Relaxed surfaces of TiTeFe (F-43m)

Miller indices refer to the conventional cell with roughly a = 5.8 Å. A slab's termination, or an adsorbate's site, needn't be the most stable one. Unless it was free, the lattice is the bulk crystal's, which may come from another functional.

A (111) slab (5 Fe, 5 Te and 5 Ti atoms), relaxed in r2SCAN+rVV10 with the first 7 atoms held:
15
Lattice="4.1196 0 0 -2.0598 3.5676 0 0 0 29.8362" pbc="T T F"
Fe 0 0 11.555
Ti 0 2.378 12.395
Te 0 0 14.077
Fe 0 2.378 14.918
Ti 2.06 1.189 15.759
Te 0 2.378 17.441
Fe 2.06 1.189 18.282
Te 0 2.378 7.389
Fe 2.06 1.189 8.216
Ti 0 0 9.012
Te 2.06 1.189 10.723
Ti 0 0 19.125
Te 2.06 1.189 20.82
Fe 0 0 21.607
Ti 0 2.378 22.419

A (110) slab (8 Fe, 8 Te and 8 Ti atoms), relaxed in r2SCAN+rVV10:
24
Lattice="4.1196 0 0 0 5.8259 0 0 0 29.1184" pbc="T T F"
Te 0 3.053 7.14
Ti 0 0.108 7.522
Fe 2.06 1.503 7.562
Ti 2.06 2.821 9.342
Fe 0 4.398 9.384
Te 2.06 5.764 9.469
Te 0 2.89 11.447
Fe 2.06 1.425 11.491
Ti 0 5.804 11.485
Ti 2.06 2.883 13.519
Fe 0 4.339 13.521
Te 2.06 5.794 13.543
Fe 2.06 1.426 15.598
Te 0 2.881 15.576
Ti 0 5.796 15.6
Ti 2.06 2.891 17.633
Fe 0 4.338 17.627
Te 2.06 5.803 17.671
Te 0 2.851 19.649
Fe 2.06 1.485 19.734
Ti 0 5.734 19.777
Ti 2.06 3.021 21.597
Fe 0 4.416 21.557
Te 2.06 0.14 21.978

A (331) slab (10 Fe, 10 Te and 10 Ti atoms), relaxed in r2SCAN+rVV10 with the first 12 atoms held:
30
Lattice="4.1196 0 0 2.0598 8.9784 0 0 0 27.3973" pbc="T T F"
Te 4.12 3.78 11.36
Fe 2.06 2.363 11.694
Ti 4.12 0.945 12.028
Te 2.06 7.088 12.696
Fe 4.12 5.671 13.03
Ti 2.06 4.253 13.365
Te 2.06 1.418 14.033
Fe 0 0 14.367
Ti 4.12 7.561 14.701
Te 4.12 4.725 15.369
Fe 2.06 3.308 15.704
Ti 4.12 1.89 16.038
Te 4.12 2.772 7.308
Fe 2.06 1.43 7.847
Ti 4.119 0.015 8.153
Te 2.06 6.161 8.576
Fe 4.12 4.705 9.016
Ti 2.06 3.283 9.318
Te 2.059 0.449 10.085
Fe 2.06 8.053 10.342
Ti 4.12 6.568 10.637
Te 2.06 8.002 16.716
Fe 4.12 6.649 17.071
Ti 2.06 5.144 17.45
Te 2.06 2.304 17.995
Fe 4.12 0.963 18.325
Ti 4.12 8.514 18.703
Fe 2.06 4.189 19.521
Te 4.119 5.779 19.556
Ti 4.12 2.829 19.849

A (100) slab (10 Fe, 10 Te and 10 Ti atoms), relaxed in r2SCAN+rVV10:
30
Lattice="5.8259 0 0 0 5.8259 0 0 0 29.2648" pbc="T T F"
Fe 1.456 4.369 7.732
Te 3.069 0.156 8.684
Te 5.669 2.757 8.684
Ti 2.74 3.086 8.907
Ti 0.173 5.653 8.907
Fe 1.456 1.456 10.284
Fe 4.369 4.369 10.284
Ti 0.005 2.918 11.669
Ti 2.908 5.82 11.669
Te 5.821 0.005 11.75
Te 2.918 2.907 11.75
Fe 4.369 1.456 13.177
Fe 1.456 4.369 13.176
Ti 0.001 0 14.632
Te 2.914 0 14.632
Ti 2.912 2.913 14.632
Te 5.825 2.913 14.632
Fe 1.456 1.456 16.089
Fe 4.369 4.369 16.088
Te 2.918 2.918 17.515
Te 5.821 5.82 17.515
Ti 2.908 0.005 17.596
Ti 0.005 2.908 17.596
Fe 4.369 1.456 18.981
Fe 1.456 4.369 18.981
Ti 0.173 0.173 20.357
Ti 2.74 2.74 20.357
Te 5.669 3.069 20.581
Te 3.069 5.669 20.581
Fe 1.456 1.456 21.533
